Relaxed structures from a DFT study of an adatom of Co on free-standing monolayer 2H-MoSe2

They can include metastable forms and reference structures, such as a clean host or a free molecule. Learned potentials proposed many of the starting structures, and made any amorphous part.

A slab (CoMo36Se72, charge -1, net moment 2 μB), relaxed in HSE06:
109
Lattice="19.6876 0 0 -9.8438 17.05 0 0 0 19" pbc="T T F"
Se 3.27 1.877 7.224
Se 6.555 1.892 7.193
Se 9.839 1.894 7.183
Se 13.124 1.895 7.194
Se 16.397 1.899 7.216
Se 1.63 4.716 7.21
Se 4.912 4.723 7.2
Se 8.198 4.736 7.184
Se 11.483 4.738 7.184
Se 14.766 4.744 7.194
Se -1.644 4.758 7.186
Se -3.281 7.589 7.186
Se 0.001 7.576 7.195
Se 3.279 7.574 7.188
Se 6.561 7.577 7.186
Se 9.842 7.582 7.186
Se 13.124 7.584 7.186
Se -4.918 10.424 7.187
Se -1.638 10.423 7.185
Se 1.643 10.419 7.184
Se 4.925 10.422 7.188
Se 8.211 10.43 7.201
Se 11.483 10.427 7.196
Se -6.562 13.264 7.22
Se -3.281 13.263 7.191
Se 0.002 13.26 7.184
Se 3.288 13.262 7.193
Se 6.58 13.274 7.212
Se 9.853 13.276 7.228
Se -8.173 16.079 7.211
Se -4.929 16.105 7.222
Se -1.64 16.099 7.184
Se 1.636 16.1 7.183
Se 4.909 16.098 7.188
Se -0.032 1.836 7.311
Se 8.234 16.136 7.298
Mo 6.583 0 8.844
Mo 8.202 2.842 8.835
Mo 11.475 2.843 8.833
Mo 14.75 2.857 8.85
Mo -3.281 5.708 8.844
Mo 3.276 5.688 8.845
Mo 6.561 5.683 8.836
Mo 9.841 5.684 8.832
Mo 13.119 5.692 8.835
Mo -4.921 8.532 8.835
Mo -1.64 8.535 8.838
Mo 1.643 8.53 8.837
Mo 4.922 8.524 8.835
Mo 8.202 8.523 8.837
Mo 11.483 8.526 8.837
Mo -6.552 11.353 8.847
Mo -3.275 11.368 8.838
Mo 0.003 11.367 8.834
Mo 3.279 11.364 8.836
Mo 6.559 11.364 8.846
Mo -1.636 14.205 8.837
Mo 1.638 14.207 8.835
Mo -0.002 17.047 8.833
Mo 3.267 17.039 8.841
Mo 16.323 0.016 8.868
Mo 1.669 2.849 8.88
Mo 4.925 2.83 8.857
Mo 17.982 2.925 8.874
Mo -0.008 5.692 8.856
Mo 9.854 11.367 8.859
Mo -8.189 14.203 8.891
Mo -4.904 14.199 8.859
Mo 4.917 14.209 8.853
Mo 8.213 14.182 8.886
Mo -9.703 16.943 8.945
Mo -6.565 17.042 8.888
Se 3.297 1.903 10.535
Se 6.576 1.894 10.496
Se 9.841 1.894 10.482
Se 13.107 1.896 10.487
Se 16.366 1.914 10.516
Se -0.029 1.965 10.548
Se 4.922 4.739 10.49
Se 8.203 4.737 10.483
Se 11.48 4.738 10.481
Se -1.656 4.794 10.53
Se 1.645 4.755 10.508
Se 14.755 4.756 10.49
Se -3.284 7.597 10.49
Se 0.002 7.594 10.491
Se 3.282 7.584 10.488
Se 6.56 7.576 10.485
Se 9.842 7.575 10.484
Se 13.124 7.582 10.485
Se -4.91 10.414 10.492
Se -1.634 10.424 10.487
Se 1.641 10.421 10.486
Se 4.916 10.414 10.488
Se 8.201 10.412 10.493
Se 11.492 10.408 10.498
Se -6.531 13.226 10.508
Se 6.547 13.242 10.508
Se 9.849 13.24 10.536
Se -3.262 13.253 10.498
Se 0.003 13.258 10.486
Se 3.272 13.255 10.489
Se -4.881 16.099 10.502
Se -1.627 16.097 10.49
Se 1.628 16.099 10.487
Se 4.872 16.091 10.52
Se 8.122 16.076 10.549
Se -8.047 16.007 10.671
Co -9.817 17.022 11.817

A slab (CoMo36Se72, charge -1), relaxed in HSE06:
109
Lattice="19.6876 0 0 -9.8438 17.05 0 0 0 19" pbc="T T F"
Se 6.554 1.893 7.24
Se 9.836 1.894 7.225
Se 13.113 1.898 7.235
Se -1.648 4.734 7.242
Se 4.917 4.723 7.243
Se 8.197 4.736 7.229
Se 11.476 4.74 7.225
Se 14.756 4.743 7.235
Se -3.282 7.578 7.227
Se 0.001 7.564 7.236
Se 3.281 7.57 7.233
Se 6.561 7.578 7.231
Se 9.84 7.581 7.229
Se 13.121 7.583 7.226
Se -4.916 10.416 7.226
Se -1.635 10.416 7.225
Se 1.645 10.416 7.227
Se 4.928 10.422 7.233
Se 8.211 10.429 7.244
Se 11.481 10.426 7.241
Se -3.278 13.258 7.233
Se 0.005 13.257 7.225
Se 3.293 13.265 7.236
Se -1.636 16.098 7.226
Se 1.639 16.101 7.227
Se 4.92 16.109 7.242
Se 3.275 1.877 7.274
Se 16.378 1.908 7.253
Se 1.633 4.709 7.26
Se -6.558 13.255 7.26
Se 6.581 13.279 7.26
Se 9.854 13.273 7.274
Se -8.172 16.083 7.289
Se -4.916 16.099 7.259
Se 8.235 16.146 7.35
Se -0.023 1.843 7.351
Mo 16.331 0.053 8.917
Mo 1.67 2.838 8.932
Mo 4.925 2.835 8.904
Mo 8.202 2.841 8.878
Mo 11.469 2.846 8.875
Mo 14.737 2.856 8.893
Mo 17.96 2.879 8.917
Mo -3.287 5.696 8.883
Mo -0.01 5.68 8.897
Mo 3.284 5.681 8.889
Mo 6.56 5.683 8.88
Mo 9.839 5.685 8.874
Mo 13.112 5.693 8.875
Mo -4.922 8.525 8.874
Mo -1.639 8.525 8.876
Mo 1.639 8.524 8.878
Mo 4.922 8.524 8.878
Mo 8.201 8.526 8.881
Mo 11.483 8.525 8.879
Mo -6.548 11.347 8.887
Mo -3.274 11.361 8.876
Mo 0.005 11.363 8.873
Mo 3.281 11.367 8.878
Mo 6.564 11.363 8.889
Mo 9.85 11.365 8.904
Mo -8.181 14.185 8.936
Mo -4.902 14.196 8.899
Mo -1.633 14.203 8.876
Mo 1.641 14.205 8.876
Mo 4.919 14.217 8.897
Mo 8.219 14.184 8.932
Mo -6.532 17.041 8.936
Mo -3.258 17.045 8.887
Mo -0.001 17.048 8.874
Mo 3.267 17.047 8.883
Mo -9.722 16.977 8.991
Se 6.578 1.892 10.537
Se 9.839 1.892 10.524
Se 13.095 1.899 10.53
Se 4.928 4.741 10.537
Se 8.203 4.737 10.524
Se 11.475 4.74 10.523
Se 1.647 4.757 10.548
Se 14.745 4.758 10.529
Se -3.285 7.588 10.526
Se -0.001 7.584 10.529
Se 3.282 7.583 10.527
Se 6.56 7.578 10.526
Se 9.841 7.575 10.525
Se 13.124 7.581 10.524
Se -4.906 10.405 10.529
Se -1.632 10.417 10.523
Se 1.641 10.418 10.524
Se 4.917 10.414 10.528
Se 8.2 10.41 10.537
Se 11.493 10.405 10.538
Se -3.258 13.247 10.533
Se 6.547 13.244 10.548
Se 0.006 13.254 10.523
Se 3.275 13.257 10.53
Se -1.621 16.094 10.529
Se 1.629 16.099 10.526
Se 3.305 1.897 10.575
Se 16.345 1.928 10.569
Se -0.029 1.99 10.595
Se -1.665 4.773 10.555
Se -6.521 13.214 10.551
Se 9.852 13.238 10.575
Se -4.861 16.088 10.551
Se 4.877 16.103 10.555
Se 8.105 16.078 10.596
Se -8.026 15.999 10.676
Co -9.794 17.02 11.775

A slab (CoMo36Se72, charge -2, net moment 1 μB), relaxed in r2SCAN+rVV10:
109
Lattice="19.822 0 0 -9.911 17.1663 0 0 0 19" pbc="T T F"
Se 0 1.889 7.426
Se 3.299 1.903 7.392
Se 6.599 1.906 7.38
Se 9.911 1.906 7.372
Se 13.223 1.906 7.379
Se 16.524 1.904 7.391
Se -1.647 4.761 7.383
Se 1.647 4.761 7.383
Se 4.951 4.761 7.38
Se 8.258 4.767 7.373
Se 11.564 4.767 7.373
Se 14.872 4.761 7.379
Se -3.303 7.629 7.37
Se 0 7.624 7.374
Se 3.303 7.629 7.37
Se 6.607 7.629 7.372
Se 9.911 7.63 7.373
Se 13.215 7.629 7.372
Se -4.955 10.49 7.371
Se -1.651 10.49 7.37
Se 1.651 10.49 7.37
Se 4.955 10.49 7.37
Se 8.263 10.497 7.38
Se 11.559 10.497 7.38
Se 0 13.35 7.37
Se -6.61 13.358 7.383
Se -3.308 13.353 7.374
Se 3.308 13.353 7.374
Se 6.61 13.358 7.382
Se 9.911 13.357 7.392
Se -8.274 16.22 7.426
Se -4.963 16.211 7.383
Se -1.652 16.211 7.37
Se 1.652 16.211 7.37
Se 4.963 16.211 7.382
Se 8.274 16.22 7.426
Mo 4.952 2.858 9.042
Mo 8.26 2.859 9.027
Mo 11.563 2.859 9.027
Mo 14.871 2.858 9.042
Mo -3.302 5.728 9.03
Mo 0 5.725 9.037
Mo 3.302 5.728 9.03
Mo 6.607 5.722 9.027
Mo 9.911 5.721 9.026
Mo 13.216 5.722 9.027
Mo -4.954 8.583 9.025
Mo -1.651 8.584 9.025
Mo 1.651 8.584 9.025
Mo 4.954 8.583 9.024
Mo 8.258 8.583 9.027
Mo 11.564 8.583 9.027
Mo -6.6 11.441 9.03
Mo -3.302 11.444 9.025
Mo 0 11.443 9.024
Mo 3.302 11.443 9.025
Mo 6.6 11.441 9.03
Mo 9.911 11.448 9.042
Mo -4.952 14.302 9.037
Mo -1.651 14.303 9.025
Mo 1.651 14.303 9.025
Mo 4.952 14.302 9.037
Mo -3.298 17.16 9.03
Mo 0 17.164 9.025
Mo 3.299 17.16 9.03
Mo 0 -0.001 9.073
Mo 3.319 0.013 9.052
Mo 16.503 0.013 9.052
Mo 1.672 2.867 9.052
Mo 18.151 2.867 9.052
Mo 8.263 14.284 9.052
Mo 11.559 14.284 9.052
Se 3.31 1.91 10.715
Se 6.611 1.904 10.685
Se 9.911 1.904 10.68
Se 13.211 1.904 10.685
Se 16.513 1.91 10.714
Se -1.659 4.785 10.693
Se 1.659 4.785 10.693
Se 4.955 4.772 10.685
Se 8.26 4.768 10.68
Se 11.562 4.768 10.68
Se 14.867 4.772 10.685
Se -3.304 7.635 10.682
Se 0 7.635 10.683
Se 3.304 7.635 10.682
Se 6.605 7.63 10.68
Se 9.911 7.628 10.68
Se 13.217 7.63 10.68
Se -4.95 10.486 10.682
Se -1.65 10.491 10.679
Se 1.65 10.491 10.679
Se 4.95 10.486 10.681
Se 8.255 10.488 10.685
Se 11.567 10.488 10.685
Se -6.595 13.336 10.694
Se -3.298 13.347 10.684
Se 0 13.348 10.679
Se 3.298 13.347 10.683
Se 6.595 13.336 10.693
Se 9.911 13.344 10.714
Se -4.937 16.209 10.694
Se -1.646 16.209 10.682
Se 1.646 16.209 10.682
Se 4.937 16.209 10.693
Se 0 2.001 10.8
Se -8.177 16.164 10.8
Se 8.177 16.164 10.8
Co 0 -0.001 11.63

A slab (CoMo36Se72, charge -2, net moment 1 μB), relaxed in r2SCAN+rVV10:
109
Lattice="19.822 0 0 -9.911 17.1663 0 0 0 19" pbc="T T F"
Se 3.291 1.898 7.64
Se 6.604 1.899 7.601
Se 9.917 1.898 7.602
Se 13.232 1.897 7.643
Se 1.636 4.76 7.641
Se 4.948 4.763 7.597
Se 8.261 4.764 7.585
Se 11.572 4.764 7.598
Se 14.884 4.76 7.643
Se -3.295 7.616 7.626
Se -0.007 7.615 7.627
Se 3.296 7.63 7.599
Se 6.605 7.632 7.586
Se 9.916 7.631 7.585
Se 13.227 7.629 7.602
Se -4.951 10.492 7.61
Se -1.651 10.488 7.614
Se 1.648 10.493 7.609
Se 4.951 10.498 7.6
Se 8.261 10.5 7.597
Se 11.569 10.499 7.601
Se -6.614 13.366 7.626
Se -3.306 13.353 7.615
Se 0.003 13.352 7.614
Se 3.312 13.365 7.627
Se 6.607 13.37 7.641
Se 9.913 13.368 7.641
Se -4.971 16.211 7.626
Se -1.651 16.208 7.61
Se 1.668 16.213 7.626
Se -1.651 4.74 7.683
Se -8.285 16.228 7.685
Se 4.98 16.226 7.683
Se -0.019 1.896 7.755
Se 16.542 1.894 7.762
Se 8.26 16.236 7.757
Mo 8.26 2.86 9.246
Mo 6.61 5.722 9.239
Mo 9.911 5.723 9.24
Mo 4.955 8.584 9.246
Mo 8.262 8.581 9.239
Mo 11.564 8.583 9.247
Mo 1.679 2.874 9.314
Mo 4.969 2.863 9.263
Mo 11.553 2.864 9.264
Mo 14.842 2.876 9.316
Mo -3.304 5.735 9.306
Mo 0.002 5.732 9.305
Mo 3.311 5.732 9.262
Mo 13.207 5.729 9.264
Mo -4.95 8.587 9.266
Mo -1.653 8.589 9.277
Mo 1.654 8.586 9.265
Mo -6.602 11.446 9.266
Mo -3.301 11.444 9.267
Mo -0.001 11.446 9.267
Mo 3.301 11.442 9.265
Mo 6.603 11.433 9.263
Mo 9.916 11.432 9.263
Mo -8.249 14.296 9.305
Mo -4.951 14.302 9.277
Mo -1.65 14.303 9.267
Mo 1.646 14.303 9.277
Mo 4.948 14.299 9.305
Mo 8.262 14.276 9.314
Mo -6.595 17.163 9.305
Mo -3.302 17.163 9.266
Mo -0.002 17.161 9.266
Mo 3.293 17.161 9.306
Mo -0.002 0.004 9.407
Mo -1.644 2.864 9.409
Mo 6.605 17.158 9.409
Se 3.357 1.914 10.946
Se 6.622 1.911 10.911
Se 9.898 1.909 10.911
Se 13.165 1.913 10.947
Se 1.684 4.81 10.945
Se 4.971 4.777 10.907
Se 8.261 4.772 10.894
Se 11.547 4.778 10.909
Se 14.837 4.809 10.947
Se 3.315 7.639 10.911
Se 6.611 7.628 10.893
Se 9.909 7.627 10.895
Se 13.207 7.639 10.911
Se -3.308 7.652 10.939
Se 0.006 7.651 10.937
Se -4.954 10.491 10.921
Se -1.65 10.498 10.926
Se 1.651 10.491 10.92
Se 4.953 10.476 10.911
Se 8.26 10.472 10.908
Se 11.568 10.477 10.911
Se -6.589 13.337 10.939
Se -3.297 13.348 10.925
Se -0.005 13.347 10.926
Se 3.288 13.335 10.937
Se 6.588 13.305 10.946
Se 9.932 13.303 10.947
Se -4.934 16.205 10.938
Se -1.651 16.211 10.921
Se 1.63 16.205 10.939
Se -1.65 4.81 10.993
Se -8.226 16.194 10.989
Se 4.919 16.19 10.994
Se 0.179 2.012 11.175
Se 16.342 2.009 11.176
Se 8.258 16.007 11.175
Co 18.171 0.953 11.415

A slab (CoMo36Se72, charge -2, net moment 1 μB), relaxed in HSE06:
109
Lattice="19.6876 0 0 -9.8438 17.05 0 0 0 19" pbc="T T F"
Se 9.838 1.891 7.14
Se 13.118 1.895 7.149
Se 8.198 4.735 7.142
Se 11.479 4.738 7.138
Se 14.761 4.742 7.149
Se -3.28 7.579 7.143
Se 3.281 7.568 7.148
Se 6.561 7.577 7.145
Se 9.841 7.581 7.142
Se 13.124 7.583 7.141
Se -4.917 10.419 7.143
Se -1.635 10.417 7.143
Se 1.646 10.416 7.144
Se 4.929 10.422 7.149
Se -3.28 13.26 7.148
Se 0.005 13.257 7.143
Se -1.638 16.097 7.142
Se 1.641 16.1 7.142
Se 3.271 1.873 7.181
Se 6.554 1.89 7.15
Se 16.385 1.903 7.162
Se -1.644 4.734 7.15
Se 1.632 4.704 7.171
Se 4.914 4.721 7.155
Se 0.002 7.564 7.153
Se 8.212 10.431 7.156
Se 11.483 10.427 7.152
Se -6.563 13.263 7.175
Se 3.295 13.265 7.153
Se 6.585 13.281 7.172
Se 9.856 13.277 7.183
Se -8.176 16.084 7.171
Se -4.926 16.101 7.175
Se 4.926 16.106 7.154
Se -0.025 1.835 7.255
Se 8.241 16.144 7.252
Mo 16.343 0.048 8.825
Mo 1.663 2.83 8.837
Mo 4.924 2.831 8.809
Mo 8.201 2.84 8.79
Mo 11.472 2.845 8.787
Mo 14.745 2.854 8.802
Mo 17.966 2.88 8.824
Mo -3.28 5.694 8.797
Mo -0.008 5.676 8.81
Mo 3.28 5.678 8.801
Mo 6.559 5.681 8.792
Mo 9.841 5.684 8.786
Mo 13.115 5.691 8.788
Mo -4.92 8.527 8.789
Mo -1.639 8.525 8.792
Mo 1.641 8.524 8.793
Mo 4.923 8.523 8.792
Mo 8.202 8.526 8.792
Mo 11.484 8.526 8.791
Mo -6.551 11.351 8.8
Mo -3.276 11.363 8.793
Mo 0.006 11.362 8.79
Mo 3.282 11.365 8.793
Mo 6.566 11.367 8.802
Mo 9.853 11.367 8.811
Mo -8.19 14.208 8.842
Mo -4.906 14.198 8.812
Mo -1.635 14.204 8.792
Mo 1.642 14.206 8.791
Mo 4.924 14.217 8.81
Mo 8.223 14.191 8.839
Mo -6.56 17.038 8.84
Mo -3.262 17.047 8.799
Mo -0.001 17.046 8.788
Mo 3.274 17.042 8.796
Mo -9.708 16.964 8.902
Se 6.573 1.892 10.448
Se 9.84 1.892 10.435
Se 13.103 1.898 10.439
Se 4.925 4.734 10.445
Se 8.204 4.736 10.435
Se 11.477 4.739 10.434
Se 14.751 4.753 10.44
Se -3.283 7.586 10.44
Se 0.001 7.58 10.442
Se 3.283 7.578 10.441
Se 6.562 7.576 10.438
Se 9.843 7.575 10.436
Se 13.124 7.58 10.436
Se -4.91 10.409 10.443
Se -1.633 10.417 10.438
Se 1.642 10.417 10.439
Se 4.921 10.415 10.441
Se 8.205 10.414 10.447
Se 11.491 10.409 10.449
Se -3.263 13.25 10.448
Se 0.005 13.255 10.438
Se 3.279 13.258 10.443
Se -1.626 16.096 10.442
Se 1.633 16.1 10.439
Se -0.029 1.948 10.502
Se 3.298 1.894 10.489
Se 16.355 1.92 10.48
Se 1.643 4.744 10.46
Se -1.657 4.766 10.47
Se -6.532 13.228 10.46
Se 9.853 13.243 10.49
Se 6.555 13.251 10.461
Se -4.88 16.093 10.458
Se 4.891 16.102 10.466
Se 8.141 16.093 10.505
Se -8.061 16.019 10.622
Co -9.816 17.033 11.862

A slab (CoMo36Se72, charge +1, net moment 2 μB), relaxed in HSE06:
109
Lattice="19.6876 0 0 -9.8438 17.05 0 0 0 19" pbc="T T F"
Se 0 1.876 7.244
Se 3.28 1.894 7.194
Se 6.56 1.897 7.171
Se 9.844 1.897 7.16
Se 13.128 1.897 7.171
Se 16.407 1.894 7.194
Se -1.643 4.725 7.186
Se 1.643 4.725 7.186
Se 4.923 4.732 7.171
Se 8.203 4.736 7.159
Se 11.484 4.736 7.159
Se 14.764 4.732 7.171
Se -3.283 7.575 7.162
Se 0 7.568 7.168
Se 3.282 7.575 7.161
Se 6.565 7.576 7.16
Se 9.844 7.577 7.16
Se 13.123 7.576 7.161
Se -4.925 10.419 7.162
Se -1.643 10.418 7.159
Se 1.642 10.418 7.159
Se 4.924 10.419 7.161
Se 8.207 10.42 7.171
Se 11.48 10.42 7.171
Se -6.573 13.264 7.186
Se -3.29 13.266 7.167
Se 0 13.263 7.159
Se 3.289 13.266 7.167
Se 6.573 13.264 7.186
Se 9.844 13.262 7.194
Se -8.219 16.111 7.244
Se -4.93 16.11 7.186
Se -1.642 16.105 7.161
Se 1.642 16.105 7.161
Se 4.93 16.11 7.186
Se 8.218 16.111 7.243
Mo 6.571 0.002 8.822
Mo 9.844 0.001 8.811
Mo 13.117 0.002 8.822
Mo 4.927 2.845 8.834
Mo 8.206 2.845 8.814
Mo 11.482 2.845 8.814
Mo 14.76 2.845 8.834
Mo 0 5.681 8.831
Mo 3.287 5.689 8.822
Mo 6.566 5.684 8.814
Mo 9.844 5.683 8.81
Mo 13.121 5.684 8.814
Mo 16.4 5.689 8.822
Mo -4.923 8.524 8.811
Mo -1.642 8.524 8.812
Mo 1.642 8.524 8.812
Mo 4.923 8.524 8.811
Mo 8.204 8.521 8.814
Mo 11.483 8.521 8.814
Mo -3.283 11.366 8.812
Mo 0 11.366 8.808
Mo 3.282 11.365 8.812
Mo 6.561 11.358 8.822
Mo 9.844 11.36 8.834
Mo 13.127 11.358 8.822
Mo -4.924 14.209 8.831
Mo -1.641 14.21 8.812
Mo 1.64 14.21 8.812
Mo 4.924 14.209 8.83
Mo 0 -0.001 8.908
Mo 3.298 0.017 8.859
Mo 16.389 0.017 8.859
Mo 1.664 2.847 8.859
Mo 18.023 2.847 8.86
Mo 8.21 14.185 8.859
Mo 11.478 14.185 8.86
Se 3.309 1.91 10.506
Se 6.579 1.898 10.473
Se 9.844 1.895 10.463
Se 13.108 1.898 10.473
Se 16.379 1.91 10.506
Se 0 1.987 10.53
Se 4.933 4.749 10.473
Se 8.207 4.738 10.464
Se 11.48 4.738 10.464
Se 14.754 4.749 10.474
Se -1.657 4.766 10.486
Se 1.656 4.766 10.485
Se -3.285 7.587 10.467
Se 0 7.587 10.468
Se 3.285 7.587 10.466
Se 6.563 7.577 10.463
Se 9.844 7.572 10.464
Se 13.124 7.577 10.464
Se -4.916 10.411 10.466
Se -1.639 10.42 10.461
Se 1.639 10.42 10.461
Se 4.915 10.411 10.466
Se 8.198 10.403 10.474
Se 11.49 10.403 10.474
Se -6.544 13.232 10.486
Se 6.544 13.232 10.485
Se 9.844 13.229 10.507
Se -3.273 13.256 10.468
Se 0 13.259 10.46
Se 3.273 13.256 10.467
Se -8.122 16.056 10.53
Se -4.888 16.101 10.485
Se -1.631 16.101 10.466
Se 1.63 16.101 10.466
Se 4.887 16.101 10.485
Se 8.121 16.056 10.53
Co 0 -0.001 11.841

A slab (CoMo36Se72, net moment 1 μB), relaxed in HSE06:
109
Lattice="19.6876 0 0 -9.8438 17.05 0 0 0 19" pbc="T T F"
Se 3.309 1.91 7.242
Se 6.576 1.899 7.224
Se 9.854 1.897 7.215
Se 13.135 1.894 7.229
Se -1.633 4.708 7.248
Se 1.65 4.732 7.231
Se 4.933 4.745 7.224
Se 8.213 4.741 7.214
Se 11.493 4.738 7.218
Se 14.774 4.725 7.234
Se -3.28 7.571 7.222
Se -0.001 7.564 7.227
Se 3.283 7.579 7.215
Se 6.57 7.584 7.216
Se 9.85 7.584 7.218
Se 13.128 7.579 7.22
Se -4.927 10.424 7.222
Se -1.645 10.416 7.216
Se 1.637 10.416 7.215
Se 4.919 10.418 7.216
Se 8.208 10.427 7.23
Se 11.48 10.431 7.235
Se -6.583 13.281 7.249
Se -3.293 13.267 7.227
Se -0.005 13.258 7.215
Se 3.28 13.259 7.223
Se 6.56 13.256 7.248
Se -4.92 16.111 7.231
Se -1.638 16.102 7.215
Se 1.638 16.1 7.216
Se 4.917 16.102 7.248
Se 0.026 1.844 7.337
Se 16.418 1.88 7.265
Se 9.838 13.277 7.266
Se -8.234 16.15 7.338
Se 8.173 16.085 7.282
Mo 9.845 -0.001 8.865
Mo 3.355 0.054 8.909
Mo 8.219 2.848 8.866
Mo 11.49 2.844 8.87
Mo 14.765 2.836 8.896
Mo 18.029 2.84 8.925
Mo 1.724 2.877 8.909
Mo 4.951 2.858 8.884
Mo -3.278 5.685 8.881
Mo 0.007 5.676 8.889
Mo 3.289 5.698 8.874
Mo 6.576 5.693 8.866
Mo 9.852 5.687 8.866
Mo 13.129 5.685 8.872
Mo -4.92 8.525 8.87
Mo -1.641 8.524 8.87
Mo 1.642 8.524 8.867
Mo 4.922 8.526 8.865
Mo 8.209 8.527 8.87
Mo 11.488 8.526 8.873
Mo 6.551 11.35 8.879
Mo -6.559 11.367 8.882
Mo -3.282 11.365 8.87
Mo -0.004 11.364 8.864
Mo 3.275 11.361 8.868
Mo 9.839 11.368 8.896
Mo -4.924 14.217 8.889
Mo -1.64 14.209 8.867
Mo 1.634 14.204 8.868
Mo 4.906 14.198 8.89
Mo 8.182 14.183 8.928
Mo 11.475 14.193 8.926
Mo -3.264 17.048 8.875
Mo 3.262 17.048 8.879
Mo 6.531 17.043 8.928
Mo 9.728 16.983 8.984
Se 6.594 1.9 10.523
Se 9.85 1.895 10.517
Se 13.111 1.893 10.532
Se 8.214 4.742 10.516
Se 11.487 4.739 10.519
Se 14.763 4.744 10.53
Se -1.646 4.757 10.545
Se 1.667 4.772 10.548
Se 4.943 4.76 10.523
Se -3.281 7.584 10.523
Se 0.002 7.584 10.522
Se 3.286 7.589 10.521
Se 6.567 7.582 10.517
Se 9.848 7.577 10.519
Se 13.129 7.579 10.521
Se -4.915 10.415 10.524
Se -1.641 10.419 10.518
Se 1.634 10.417 10.517
Se 4.907 10.406 10.522
Se 8.196 10.406 10.532
Se 11.49 10.412 10.531
Se -6.547 13.245 10.545
Se 3.26 13.248 10.526
Se 6.523 13.214 10.546
Se -3.275 13.259 10.522
Se -0.005 13.256 10.517
Se -4.877 16.106 10.549
Se -1.628 16.1 10.521
Se 1.623 16.096 10.522
Se 4.862 16.091 10.546
Se 3.343 1.93 10.562
Se 16.387 1.899 10.568
Se 0.032 1.989 10.591
Se 9.838 13.241 10.569
Se -8.106 16.083 10.591
Se 8.025 16 10.67
Co 9.79 17.019 11.786

A slab (CoMo36Se72, charge -1, net moment 4 μB), relaxed in HSE06:
109
Lattice="19.6876 0 0 -9.8438 17.05 0 0 0 19" pbc="T T F"
Se 9.844 1.894 7.141
Se 8.204 4.736 7.141
Se 11.485 4.736 7.142
Se -3.281 7.577 7.145
Se 0 7.57 7.15
Se 3.281 7.577 7.145
Se 6.562 7.578 7.141
Se 9.844 7.578 7.141
Se 13.126 7.578 7.141
Se -4.922 10.42 7.145
Se -1.64 10.419 7.144
Se 1.641 10.42 7.144
Se 4.923 10.42 7.145
Se -3.287 13.265 7.149
Se 0.001 13.261 7.144
Se 3.289 13.265 7.15
Se -1.641 16.103 7.145
Se 1.642 16.103 7.145
Se 0 1.873 7.218
Se 3.285 1.897 7.166
Se 6.56 1.896 7.151
Se 13.129 1.896 7.151
Se 16.404 1.896 7.167
Se -1.639 4.725 7.166
Se 1.64 4.725 7.166
Se 4.922 4.733 7.151
Se 14.766 4.733 7.151
Se 8.206 10.421 7.151
Se 11.482 10.421 7.151
Se -6.571 13.267 7.165
Se 6.572 13.267 7.166
Se 9.844 13.257 7.166
Se -8.221 16.114 7.218
Se -4.931 16.108 7.165
Se 4.932 16.108 7.166
Se 8.223 16.114 7.218
Mo 3.303 0.031 8.828
Mo 6.571 0.001 8.798
Mo 9.844 0.002 8.79
Mo 13.118 0.001 8.799
Mo 16.387 0.031 8.829
Mo 1.678 2.844 8.828
Mo 4.928 2.845 8.807
Mo 8.208 2.842 8.791
Mo 11.48 2.842 8.791
Mo 14.761 2.845 8.808
Mo 18.011 2.844 8.829
Mo -3.286 5.689 8.799
Mo 0.001 5.686 8.809
Mo 3.287 5.689 8.799
Mo 6.566 5.687 8.791
Mo 9.844 5.683 8.788
Mo 13.123 5.687 8.791
Mo -4.923 8.524 8.79
Mo -1.639 8.525 8.793
Mo 1.639 8.525 8.793
Mo 4.924 8.524 8.79
Mo 8.202 8.521 8.791
Mo 11.487 8.521 8.791
Mo -6.56 11.36 8.798
Mo -3.28 11.368 8.793
Mo 0 11.367 8.79
Mo 3.281 11.368 8.793
Mo 6.56 11.36 8.799
Mo 9.844 11.361 8.807
Mo -4.919 14.207 8.809
Mo -1.641 14.207 8.793
Mo 1.642 14.207 8.793
Mo 4.92 14.207 8.809
Mo 8.22 14.175 8.828
Mo 11.468 14.175 8.828
Mo 0.001 0 8.886
Se 6.576 1.898 10.446
Se 9.844 1.894 10.439
Se 13.112 1.898 10.446
Se 4.932 4.746 10.446
Se 8.207 4.738 10.437
Se 11.481 4.738 10.437
Se 14.757 4.746 10.446
Se -3.284 7.586 10.442
Se 0 7.586 10.446
Se 3.285 7.585 10.442
Se 6.563 7.578 10.439
Se 9.844 7.574 10.437
Se 13.126 7.578 10.439
Se -4.917 10.413 10.441
Se -1.638 10.421 10.439
Se 1.639 10.421 10.439
Se 4.917 10.413 10.441
Se 8.2 10.406 10.446
Se 11.489 10.406 10.446
Se -3.274 13.257 10.446
Se 0 13.259 10.439
Se 3.275 13.257 10.446
Se -1.632 16.102 10.441
Se 1.633 16.102 10.442
Se 3.313 1.912 10.484
Se 16.377 1.912 10.485
Se 0.001 1.978 10.516
Se -1.652 4.759 10.457
Se 1.653 4.759 10.457
Se -6.548 13.24 10.456
Se 6.55 13.24 10.457
Se 9.844 13.226 10.484
Se -8.129 16.061 10.514
Se -4.896 16.102 10.456
Se 4.897 16.102 10.457
Se 8.133 16.061 10.515
Co 0.002 -0.001 11.859
